Relaxed structures: Cmcm Fe3Al2Si4(010) on Immm Ti3B4(001)

3 cells of Fe3Al2Si4(010) on 11 of Ti3B4(001), with [10-1] along [130]; the film is strained by +4.1% and −3.6% in the plane and −0.4% along its normal. The learned potential PET-MAD placed the film on the substrate, for up to three pairs of terminations. DFT then relaxed up to 6 Å on each side of the interface, with the rest of the substrate held and the rest of the film rigid, and the same atoms of each slab alone.

The interface (24 Al, 88 B, 36 Fe, 48 Si and 66 Ti atoms), relaxed in r2SCAN+rVV10:
262
Lattice="3.0333 9.7621 0 -9.1 6.5081 0 0 0 38.4" pbc="T T F"
Ti -0.002 1.63 6.671
Ti -6.069 4.884 6.671
Ti -3.035 4.884 6.671
Ti -0.002 4.884 6.671
Ti -6.069 8.138 6.671
Ti -3.035 8.138 6.671
Ti -0.002 8.138 6.671
Ti -6.069 11.392 6.671
Ti -3.035 11.392 6.671
Ti -0.002 11.392 6.671
Ti -6.069 14.646 6.671
B -4.552 3.255 7.329
B -1.519 3.255 7.329
B -7.585 6.509 7.329
B -4.552 6.509 7.329
B -1.519 6.509 7.329
B 1.514 6.509 7.329
B -7.585 9.763 7.329
B -4.552 9.763 7.329
B -1.519 9.763 7.329
B 1.515 9.763 7.329
B -4.552 13.017 7.329
B -3.036 3.254 8.261
B -0.002 3.255 8.261
B -6.069 6.508 8.261
B -3.036 6.508 8.261
B -0.002 6.508 8.261
B -6.069 9.763 8.261
B -3.036 9.763 8.261
B -0.002 9.763 8.261
B 3.031 9.763 8.261
B -6.069 13.017 8.261
B -3.036 13.017 8.261
Ti -1.518 1.627 9.131
Ti -4.552 4.882 9.131
Ti -1.518 4.882 9.131
Ti 1.515 4.882 9.131
Ti -7.585 8.136 9.131
Ti -4.552 8.136 9.131
Ti -1.518 8.136 9.131
Ti 1.515 8.136 9.131
Ti -4.552 11.39 9.131
Ti -1.518 11.39 9.131
Ti -4.552 14.644 9.131
B -0.001 0 10.029
B -3.035 3.255 10.029
B -0.001 3.255 10.029
B -6.068 6.509 10.029
B -3.035 6.509 10.029
B -0.001 6.509 10.029
B -6.068 9.763 10.029
B -3.035 9.763 10.029
B -0.001 9.763 10.029
B -6.068 13.017 10.029
B -3.035 13.017 10.029
B -4.551 3.255 10.944
B -1.518 3.255 10.944
B -7.585 6.509 10.944
B -4.551 6.509 10.944
B -1.518 6.509 10.944
B 1.515 6.509 10.944
B -7.585 9.763 10.944
B -4.551 9.763 10.944
B -1.518 9.763 10.944
B 1.515 9.763 10.944
B -4.551 13.017 10.944
Ti 0 1.627 11.66
Ti -6.067 4.881 11.66
Ti -3.033 4.881 11.66
Ti 0 4.881 11.66
Ti -6.067 8.135 11.66
Ti -3.033 8.135 11.66
Ti 0 8.135 11.66
Ti -6.067 11.389 11.66
Ti -3.033 11.389 11.66
Ti 0 11.389 11.66
Ti -6.067 14.643 11.66
Ti -4.55 3.254 13.435
Ti -1.517 3.254 13.435
Ti -7.583 6.508 13.435
Ti -4.55 6.508 13.435
Ti -1.517 6.508 13.435
Ti 1.517 6.508 13.435
Ti -7.583 9.762 13.435
Ti -4.55 9.762 13.435
Ti -1.517 9.762 13.435
Ti 1.517 9.762 13.435
Ti -4.55 13.016 13.435
B 0.002 1.62 14.148
B -3.036 4.888 14.148
B -6.069 4.871 14.151
B 0.001 4.895 14.155
B -6.064 8.145 14.151
B -3.03 8.144 14.181
B 0 8.135 14.183
B -6.068 11.397 14.168
B -3.031 11.382 14.168
B 0 11.375 14.155
B -6.069 14.635 14.181
B -1.518 1.605 15.062
B -4.556 4.875 15.062
B -1.515 4.903 15.062
B 1.507 4.901 15.084
B -7.577 8.141 15.062
B -1.51 8.142 15.111
B 1.51 8.128 15.11
B -4.559 8.157 15.085
B -4.55 11.389 15.083
B -1.506 11.37 15.084
B -4.541 14.622 15.085
Ti -3.028 3.239 15.941
Ti -0.004 3.269 15.941
Ti -6.067 6.508 15.98
Ti -3.047 6.53 15.967
Ti -0.013 6.528 16.011
Ti 0.014 9.742 16.012
Ti -6.078 9.791 15.983
Ti -3.032 9.765 15.989
Ti -6.067 13.014 15.988
Ti -3.021 12.988 15.984
Ti -6.053 16.249 15.967
B -1.495 1.578 16.818
B -4.552 4.85 16.819
B -1.537 4.93 16.817
B -7.581 8.168 16.82
B 1.499 4.925 16.858
B -1.519 8.143 16.913
B 1.519 8.128 16.913
B -4.56 8.203 16.859
B -1.498 11.346 16.859
B -4.549 11.39 16.86
B -4.54 14.576 16.86
B 0.019 1.613 17.645
B -3.052 4.896 17.645
B -6.044 4.803 17.743
B -0.046 4.904 17.731
B -6.09 8.214 17.743
B -3.05 8.168 17.729
B -6.082 11.411 17.711
B -3.017 11.368 17.712
B 0.047 11.366 17.733
B -6.05 14.611 17.729
B 0 8.135 17.83
Ti -1.516 3.255 18.301
Ti -7.511 6.478 18.375
Ti -4.626 6.54 18.372
Ti -7.673 9.854 18.462
Ti -1.422 12.925 18.462
Ti -1.625 6.511 18.618
Ti 1.519 6.504 18.622
Ti -1.518 9.766 18.624
Ti 1.627 9.759 18.62
Ti -4.53 9.854 18.604
Ti -4.571 12.925 18.606
Al -2.61 1.926 20.044
Al -5.681 4.634 20.002
Al -0.414 4.581 20.044
Al -6.445 8.38 20.006
Si 0.002 8.133 20.2
Al -3.589 6.317 20.576
Al -8.531 6.688 20.59
Fe -0.195 2.301 20.905
Fe -2.819 4.203 20.923
Fe 2.343 8.016 20.944
Fe -2.332 8.247 20.951
Fe -5.332 10.382 20.99
Fe -3.745 12.383 20.987
Fe 0.875 6.139 21.104
Fe -0.864 10.128 21.106
Fe -6.06 6.504 21.241
Si -7.594 10.4 21.371
Si -1.489 12.376 21.374
Si -1.345 6.294 21.537
Si -4.59 8.323 21.51
Si 1.354 9.968 21.534
Si -4.495 14.44 21.508
Si -3.076 10.319 21.772
Si -6.008 12.449 21.75
Si -1.503 3.249 22.429
Si -4.593 5.296 22.5
Si -7.516 7.712 22.505
Si 0.177 5.254 23.098
Si -2.926 7.432 23.112
Si -5.96 9.61 23.111
Si -0.158 11.01 23.099
Si -3.122 13.159 23.11
Si -6.157 15.336 23.108
Fe -0.798 1.217 23.443
Fe -2.214 5.28 23.448
Fe 0.771 3.085 23.474
Fe -3.786 3.414 23.477
Fe -6.852 5.574 23.537
Fe 1.62 7.012 23.52
Fe -5.263 7.43 23.539
Fe -1.598 9.248 23.52
Fe -4.543 11.386 23.463
Al -0.8 7.088 24.514
Al 0.818 9.171 24.509
Al -3.868 9.237 24.563
Al -6.875 11.409 24.569
Al -2.207 11.359 24.565
Al -5.214 13.532 24.56
Si -1.51 3.248 24.766
Si -4.509 5.447 24.802
Si -7.607 7.556 24.803
Si 1.531 7.05 25.845
Si -1.502 9.219 25.845
Si -4.536 11.388 25.845
Al -0.854 1.098 26.017
Al 0.87 3.228 26.017
Al -3.887 3.268 26.017
Al -6.92 5.437 26.017
Al -2.163 5.397 26.017
Al -5.197 7.567 26.017
Fe -1.508 3.246 27.049
Fe -4.541 5.415 27.049
Fe -7.575 7.585 27.049
Fe -0.783 7.21 27.089
Fe 0.793 9.048 27.085
Fe -3.816 9.38 27.089
Fe -2.241 11.217 27.085
Fe -6.85 11.549 27.089
Fe -5.274 13.386 27.085
Si -0.06 5.062 27.458
Si -3.094 7.231 27.458
Si -6.127 9.401 27.458
Si 0.072 11.195 27.458
Si -2.961 13.364 27.458
Si -5.995 15.533 27.458
Si 1.523 7.043 28.218
Si -1.511 9.212 28.218
Si -4.544 11.382 28.218
Si 0.01 2.163 28.333
Si -3.023 4.332 28.333
Si -6.056 6.502 28.333
Si -1.435 6.315 29.16
Si -4.469 8.484 29.16
Si 1.445 9.944 29.158
Si -7.502 10.653 29.16
Si -1.588 12.114 29.158
Si -4.622 14.283 29.158
Fe -2.303 2.351 29.462
Fe -0.718 4.145 29.462
Fe -5.336 4.521 29.462
Fe -3.751 6.314 29.462
Fe -8.37 6.69 29.462
Fe 0.006 8.13 29.494
Fe -6.784 8.484 29.462
Fe -3.027 10.3 29.494
Fe -6.06 12.469 29.494
Si 0.011 2.163 30.649
Si -3.022 4.333 30.649
Si -6.056 6.502 30.649
Al 0.631 5.918 30.68
Al -2.403 8.087 30.68
Al 2.411 8.167 30.676
Al -5.436 10.256 30.68
Al -0.623 10.336 30.676
Al -3.656 12.506 30.676
Si 0.007 8.127 31.794
Si -3.026 10.296 31.794
Si -6.059 12.465 31.794

The strained slab of Cmcm Fe3Al2Si4(010) alone (24 Al, 36 Fe and 48 Si atoms), relaxed in r2SCAN+rVV10:
108
Lattice="3.0333 9.7621 0 -9.1 6.5081 0 0 0 25.6" pbc="T T F"
Al -2.344 2.243 6.938
Al -0.663 4.262 6.938
Al -5.378 4.412 6.938
Al -3.696 6.432 6.938
Al -8.411 6.582 6.938
Al -6.729 8.601 6.939
Fe 0.013 2.168 7.935
Fe -3.02 4.337 7.935
Fe -6.053 6.507 7.935
Fe 0.754 6.093 7.988
Fe 2.305 8.004 7.987
Fe -2.279 8.263 7.988
Fe -0.728 10.173 7.987
Fe -5.313 10.432 7.988
Fe -3.761 12.343 7.987
Si -1.559 6.139 8.245
Si -4.592 8.308 8.245
Si 1.585 10.128 8.244
Si -7.626 10.478 8.245
Si -1.449 12.297 8.244
Si -4.482 14.467 8.244
Si 0.013 8.133 8.673
Si -3.02 10.303 8.673
Si -6.054 12.472 8.673
Si -1.503 3.253 9.255
Si -4.537 5.422 9.255
Si -7.57 7.591 9.255
Si 0.095 5.237 9.959
Si -2.938 7.406 9.959
Si -5.972 9.575 9.959
Si -0.068 11.031 9.957
Si -3.102 13.2 9.957
Si -6.135 15.369 9.957
Fe -0.782 1.239 10.336
Fe 0.808 3.097 10.337
Fe -3.815 3.408 10.336
Fe -2.225 5.266 10.337
Fe -6.848 5.577 10.336
Fe 1.53 7.049 10.314
Fe -5.259 7.435 10.337
Fe -1.503 9.218 10.314
Fe -4.536 11.388 10.314
Al -0.826 7.072 11.402
Al -3.86 9.241 11.401
Al 0.853 9.195 11.397
Al -6.893 11.41 11.402
Al -2.181 11.365 11.397
Al -5.214 13.534 11.397
Si -1.504 3.252 11.613
Si -4.537 5.421 11.613
Si -7.57 7.59 11.613
Si 1.536 7.053 12.682
Si -1.498 9.223 12.682
Si -4.531 11.392 12.682
Al -0.849 1.102 12.854
Al 0.875 3.232 12.854
Al -3.882 3.271 12.854
Al -6.916 5.441 12.854
Al -2.159 5.401 12.854
Al -5.192 7.57 12.854
Fe -1.503 3.249 13.886
Fe -4.537 5.419 13.886
Fe -0.778 7.214 13.926
Fe -7.57 7.588 13.886
Fe 0.797 9.051 13.922
Fe -3.812 9.383 13.926
Fe -2.236 11.221 13.922
Fe -6.845 11.553 13.926
Fe -5.269 13.39 13.922
Si -0.056 5.066 14.296
Si -3.089 7.235 14.296
Si -6.122 9.404 14.296
Si 0.077 11.198 14.295
Si -2.957 13.367 14.295
Si -5.99 15.537 14.295
Si 1.527 7.046 15.055
Si -1.506 9.216 15.055
Si -4.539 11.385 15.055
Si 0.015 2.167 15.17
Si -3.018 4.336 15.17
Si -6.052 6.505 15.17
Si -1.431 6.318 15.997
Si -4.464 8.488 15.997
Si 1.45 9.948 15.995
Si -7.497 10.657 15.997
Si -1.584 12.117 15.995
Si -4.617 14.286 15.995
Fe -2.299 2.355 16.299
Fe -0.713 4.149 16.299
Fe -5.332 4.524 16.299
Fe -3.746 6.318 16.299
Fe -8.365 6.694 16.299
Fe 0.011 8.134 16.332
Fe -6.779 8.487 16.299
Fe -3.022 10.303 16.332
Fe -6.056 12.472 16.332
Si 0.016 2.167 17.486
Si -3.018 4.336 17.486
Al 0.635 5.921 17.518
Si -6.051 6.505 17.486
Al -2.398 8.09 17.518
Al 2.415 8.171 17.513
Al -5.431 10.26 17.518
Al -0.618 10.34 17.513
Al -3.651 12.509 17.513
Si 0.012 8.13 18.631
Si -3.021 10.3 18.631
Si -6.054 12.469 18.631
